Relaxed surfaces of Na3Ge5SbO14 (P321)

Miller indices refer to the conventional cell with roughly a = 8.4 Å, c = 4.9 Å. A slab's termination, or an adsorbate's site, needn't be the most stable one. Unless it was free, the lattice is the bulk crystal's, which may come from another functional.

A (10-11) slab (15 Ge, 9 Na, 42 O and 3 Sb atoms), relaxed in r2SCAN with the first 28 atoms held:
69
Lattice="8.3024 0 0 4.1512 8.7028 0 0 0 26.9297" pbc="T T F"
Na 6.522 0.215 11.282
O 8.188 2.124 11.418
O 5.112 2.723 11.461
Ge 6.137 4.144 11.57
O 5.112 5.564 11.68
O 8.188 6.164 11.723
Na 6.522 8.072 11.859
O 2.558 1.818 12.078
Ge 9.385 2.594 12.627
Ge 4.151 2.103 12.832
O 4.783 0.443 13.015
O 9.731 4.284 13.005
O 4.151 8.002 12.974
O 6.989 4.12 13.117
Na 3.56 5.525 13.596
Sb 8.302 5.525 13.596
O 6.989 6.93 14.075
O 8.934 1.904 14.176
O 4.151 3.048 14.218
O 9.731 6.766 14.187
Ge 8.302 0.244 14.36
Ge 9.385 8.456 14.565
O 6.71 0.529 15.114
Na 6.522 2.977 15.333
O 8.188 4.886 15.469
O 5.112 5.485 15.512
Ge 6.137 6.906 15.621
O 5.112 8.327 15.731
O 5.554 0.004 7.426
O 4.698 2.69 7.492
O 7.474 2.852 7.636
Na 5.872 4.708 7.624
O 6.752 7.87 7.615
Ge 6.007 1.726 7.87
Ge 8.421 7.973 8.327
O 1.369 1.647 8.835
O 4.18 5.29 8.892
O 8.844 6.371 8.858
Ge 1.882 0.012 9.016
Na 3.221 3.236 8.981
O 6.735 1.302 9.445
Sb 8.14 2.699 9.508
O 3.543 0.119 9.754
O 9.59 4.028 9.976
O 6.94 4.2 10.02
O 4.952 7.859 10.086
Ge 4.197 6.225 10.271
Ge 9.33 5.717 10.416
O 10.84 6.515 10.916
O 4.101 0.17 15.849
Na 2.506 2.024 16.03
O 2.57 4.381 16.481
Ge 9.352 5.246 16.765
Ge 4.232 4.905 16.964
O 5.176 3.381 17.084
O 6.98 6.923 17.132
O 9.788 6.881 17.084
O 8.613 1.797 17.474
Na 11.976 8.141 17.666
Sb 8.426 8.188 17.797
O 5.949 0.619 17.991
O 8.492 4.612 18.229
O 3.54 1.469 18.31
Ge 5.15 2.13 18.324
O 4.35 5.954 18.27
Ge 7.906 2.992 18.363
Na 6.443 6.084 19.244
O 6.458 2.947 19.351
O 8.117 7.548 19.49

A (10-12) slab (25 Ge, 15 Na, 70 O and 5 Sb atoms), relaxed in r2SCAN with the first 39 atoms held:
115
Lattice="8.3024 0 0 0 15.1931 0 0 0 26.0918" pbc="T T F"
O 0.632 5.227 11.132
O 0.961 10.519 11.21
Ge 5.234 7.404 11.331
Ge 0 6.876 11.397
O 4.037 11.085 11.411
O 1.428 2.621 11.626
O 6.989 2.808 11.562
Na 6.522 13.857 11.721
O 5.579 8.931 12.146
Na 2.371 12.889 12.051
O 2.837 8.744 12.209
O 8.188 0.467 12.36
Ge 1.083 4.149 12.441
Ge 4.151 4.677 12.374
O 5.112 1.033 12.562
O 4.783 6.325 12.64
O 2.558 15.19 12.915
Ge 6.137 2.374 13.046
O 0 7.417 12.985
Sb 4.151 9.97 13.046
Na 7.712 9.97 13.046
O 0 12.523 13.107
O 2.558 4.75 13.177
O 5.112 3.714 13.53
O 4.783 13.615 13.452
Ge 4.151 0.07 13.718
Ge 1.083 0.598 13.651
O 8.188 4.28 13.732
O 5.579 11.009 13.946
O 2.837 11.196 13.882
Na 2.371 7.052 14.041
Na 6.522 6.083 14.371
O 6.989 1.939 14.53
O 1.428 2.126 14.466
O 4.037 8.855 14.681
Ge 0 13.064 14.694
Ge 5.234 12.537 14.761
O 0.961 9.421 14.882
O 0.632 14.713 14.96
Na 3.036 5.911 6.918
O 3.068 8.19 7.086
Na 2.199 10.46 7.466
O 5.873 7.492 7.617
O 1.025 5.101 7.822
O 7.777 15.059 7.838
O 5.044 14.555 7.917
O 2.262 13.919 7.985
O 4.722 4.771 8.055
Na 6.808 5.588 8.206
Sb 4.376 8.275 8.414
Na 7.628 8.664 8.416
O 0.216 10.703 8.446
Ge 6.216 0.439 8.592
O 5.354 2.006 8.683
O 4.258 11.993 8.694
Ge 1.258 3.749 8.752
O 2.726 2.845 8.906
Ge 3.81 13.704 8.893
Ge 0.81 14.409 8.853
Ge 4.417 3.469 9.052
O 8.18 2.821 9.191
O 5.614 9.594 9.221
O 3.024 9.574 9.379
O 1.319 0.546 9.892
Ge 8.288 11.437 9.947
Ge 5.054 11.067 9.977
O 0.52 13.139 10.043
O 4.069 7.192 10.056
O 6.808 0.356 10.234
O 0.903 7.869 10.223
O 6.615 11.726 10.544
O 3.868 14.165 10.519
O 6.717 6.791 10.589
Ge 1.999 9.172 10.712
Na 3.34 1.149 10.832
Sb 8.247 1.591 10.76
O 4.26 3.814 10.857
O 4.26 0.933 15.235
Sb 8.247 3.156 15.332
Na 3.34 3.598 15.26
Ge 1.999 10.769 15.38
O 6.615 8.214 15.548
O 6.717 13.149 15.502
O 3.868 5.775 15.573
O 6.808 4.391 15.858
O 0.903 12.072 15.869
O 0.52 6.802 16.049
O 4.069 12.749 16.035
Ge 8.288 8.504 16.145
Ge 5.054 8.873 16.115
O 1.319 4.201 16.2
O 3.024 10.366 16.713
O 8.18 1.926 16.901
O 5.614 10.346 16.871
Ge 4.417 1.278 17.039
O 2.726 1.902 17.186
Ge 0.81 5.531 17.239
Ge 3.81 6.237 17.199
Ge 1.258 0.998 17.34
O 5.354 2.741 17.409
O 4.258 7.947 17.397
Ge 6.216 4.308 17.5
O 0.216 9.237 17.646
Na 7.628 11.276 17.676
Sb 4.376 11.665 17.678
Na 6.808 14.352 17.886
O 4.722 15.169 18.036
O 2.262 6.021 18.107
O 5.044 5.385 18.175
O 7.777 4.882 18.254
O 1.025 14.839 18.27
O 5.873 12.449 18.474
Na 2.199 9.48 18.625
O 3.068 11.75 19.006
Na 3.036 14.029 19.174

A (10-11) slab (15 Ge, 9 Na, 42 O and 3 Sb atoms), relaxed in r2SCAN with the first 25 atoms held:
69
Lattice="8.3024 0 0 4.1512 8.7028 0 0 0 26.7537" pbc="T T F"
O 10.861 6.469 11.242
Na 6.522 0.215 11.461
O 8.188 2.124 11.597
O 5.112 2.723 11.64
Ge 6.137 4.144 11.749
O 5.112 5.564 11.859
O 8.188 6.164 11.902
Na 6.522 8.072 12.037
O 2.558 1.818 12.256
Ge 9.385 2.594 12.806
Ge 4.151 2.103 13.011
O 4.783 0.443 13.194
O 9.731 4.284 13.184
O 4.151 8.002 13.153
O 6.989 4.12 13.295
Na 3.56 5.525 13.775
Sb 8.302 5.525 13.775
O 6.989 6.93 14.254
O 8.934 1.904 14.355
O 4.151 3.048 14.397
O 9.731 6.766 14.365
Ge 8.302 0.244 14.538
Ge 9.385 8.456 14.743
O 6.71 0.529 15.293
Na 6.522 2.977 15.512
O 6.357 2.28 6.827
O 12.249 8.464 7.542
O 9.523 8.396 7.62
Na 10.806 6.268 7.657
Ge 6.678 0.89 7.76
O 8.192 3.461 7.921
Na 6.121 4.437 7.949
O 6.72 7.819 8.035
Ge 5.28 8.578 8.707
Ge 8.301 7.997 8.862
O 4.086 5.212 9.046
O 8.905 6.325 9.124
O 1.479 1.509 9.213
O 6.943 1.34 9.454
Sb 8.306 2.769 9.688
Na 3.44 2.471 9.941
O 6.971 4.184 10.232
O 4.868 7.754 10.221
O 4.097 0.226 10.264
O 9.752 3.992 10.373
Ge 4.155 6.152 10.465
Ge 9.373 5.678 10.685
O 8.24 4.794 15.659
O 4.979 5.57 15.7
Ge 6.101 6.925 15.788
O 5.158 8.407 15.905
O 4.065 0.229 15.981
Na 2.437 2.12 16.049
O 2.565 4.366 16.671
Ge 9.356 5.215 16.963
Ge 4.192 4.966 17.208
O 5.144 3.422 17.326
O 6.96 6.895 17.317
O 9.743 6.885 17.268
O 8.509 1.928 17.603
Sb 8.391 8.237 17.827
Na 12.058 8.247 17.885
O 5.924 0.642 18.133
O 8.559 4.678 18.489
O 4.152 6.069 18.451
Ge 5.159 2.169 18.567
Ge 7.868 3.102 18.577
O 3.555 1.463 18.696
O 6.464 2.907 19.606

A (11-21) slab (20 Ge, 12 Na, 56 O and 4 Sb atoms), relaxed in r2SCAN with the first 39 atoms held:
92
Lattice="9.6421 0 0 -1.0811 9.5813 0 0 0 27.6032" pbc="T T F"
Ge 0.111 3.721 11.523
O 7.983 3.953 11.499
Ge 3.795 0.65 11.662
Na 7.028 1.702 11.818
O 0.257 1.956 11.75
Na 0.904 7.175 11.818
O 5.492 5.107 11.866
O 8.106 6.696 12.322
Ge 7.166 5.205 12.419
Ge 4.368 7.704 12.419
O 0.964 4.676 12.607
Na 3.454 3.865 12.726
O 3.939 9.39 12.651
O 2.821 1.489 12.902
O -0.329 9.087 12.941
O 3.033 6.707 12.969
Ge 1.098 1.229 13.108
Sb 7.48 8.371 13.177
O 5.745 7.469 13.499
O 5.435 2.486 13.746
O 8.034 0.576 13.857
O 7.231 4.78 14.121
O 0.71 2.131 14.575
Ge 2.604 6.512 14.692
O 0.834 6.744 14.668
Ge 6.288 3.44 14.83
O 2.75 4.747 14.919
Na 4.478 0.384 14.986
Na -0.121 4.493 14.986
O 7.985 7.898 15.034
O 0.957 9.486 15.491
Ge 7.943 0.913 15.587
Ge 0.017 7.995 15.587
O 7.514 2.599 15.819
O 3.457 7.466 15.775
Na 5.947 6.656 15.894
O 3.246 2.296 16.109
O 5.315 4.279 16.07
O 5.527 9.497 16.138
O 8.865 6.022 7.562
O 1.034 8.51 7.713
O 5.142 1.326 8.188
Ge 0.126 7.214 8.366
O 3.564 5.747 8.544
Ge 6.776 0.946 8.63
O 2.792 3.018 8.701
O 5.88 8.817 8.715
Na 7.998 4.317 8.772
Na 2.948 8.091 8.854
Na 1.336 0.743 9.108
O 7.995 1.956 9.083
Ge 4.399 2.633 9.208
O 5.59 3.916 9.22
Ge 2.135 4.763 9.387
O 1.229 6.354 9.536
O 8.688 8.225 9.499
O 6.613 6.327 9.654
O 0.604 3.85 9.818
Ge 7.02 8.017 9.869
Sb 4.832 5.557 10.027
O 1.8 9.257 10.636
O 4.402 7.394 10.711
O 4.73 1.904 10.824
O 3.243 4.646 10.778
O 6.756 8.923 11.399
Sb 1.289 1.593 16.335
Ge 3.602 4.093 16.267
O 9.26 0.7 16.734
O 7.944 5.393 16.94
O 1.029 3.402 17.051
O 0.035 7.686 17.334
O 3.323 4.963 17.759
O 3.401 9.451 17.809
Ge 3.673 1.385 17.939
Na 2.496 7.213 17.894
Ge 5.208 9.233 17.865
O 5.347 7.473 17.954
O 1.986 1.041 18.125
Ge 8.788 6.303 18.075
Na 7.283 2.999 18.25
O 4.622 2.557 18.721
O 7.098 0.645 18.928
Ge 0.801 3.807 18.85
O 5.981 4.711 18.911
O 0.562 5.571 18.852
Ge 6.01 6.445 19.231
Na 9.285 0.592 19.269
O 9.215 2.816 19.417
O 7.69 6.969 19.395
Sb 4.076 4.371 19.491
O 2.277 3.65 19.876
O 4.5 6.277 20.22

A (10-10) slab (10 Ge, 6 Na, 28 O and 2 Sb atoms), relaxed in r2SCAN:
46
Lattice="4.9032 0 0 0 8.3024 0 0 0 28.648" pbc="T T F"
O 1.692 3.929 7.134
Na 0.349 5.616 7.485
O 1.103 7.802 7.672
O 3.223 1.636 8.332
Ge 2.388 0.154 8.456
Ge 2.389 3.251 8.476
O 3.761 4.284 9.036
O 3.217 7.575 9.738
O 1.26 2.753 9.842
O 1.184 5.549 9.813
Sb 0.031 4.106 10.577
Ge 2.452 6.3 10.749
Na 4.861 0.632 11.19
O 3.788 2.69 11.386
O 3.775 5.456 11.524
O 1.589 7.255 11.959
O 1.22 4.224 12.184
Ge 2.484 3.049 12.507
O 1.604 1.558 12.879
Ge 2.359 8.271 13.208
O 4.038 8.276 13.244
Na 0.016 5.884 13.73
O 3.343 3.547 13.964
O 1.56 7.698 14.684
Na 4.887 1.733 14.918
O 0.865 4.125 15.404
Ge 2.544 4.12 15.44
O 3.299 5.709 15.769
Ge 2.419 7.2 16.141
O 3.683 0.073 16.464
O 3.314 3.103 16.689
O 1.128 1.304 17.124
O 1.115 6.841 17.262
Na 0.042 4.783 17.458
Ge 2.451 2.149 17.899
Sb 4.872 8.257 18.071
O 3.719 1.398 18.835
O 3.643 6.905 18.806
O 1.687 3.424 18.91
O 1.142 0.132 19.612
Ge 2.515 4.305 20.192
Ge 2.514 7.402 20.172
O 1.68 5.788 20.316
O 3.8 3.65 20.976
Na 4.554 1.465 21.163
O 3.211 8.081 21.514
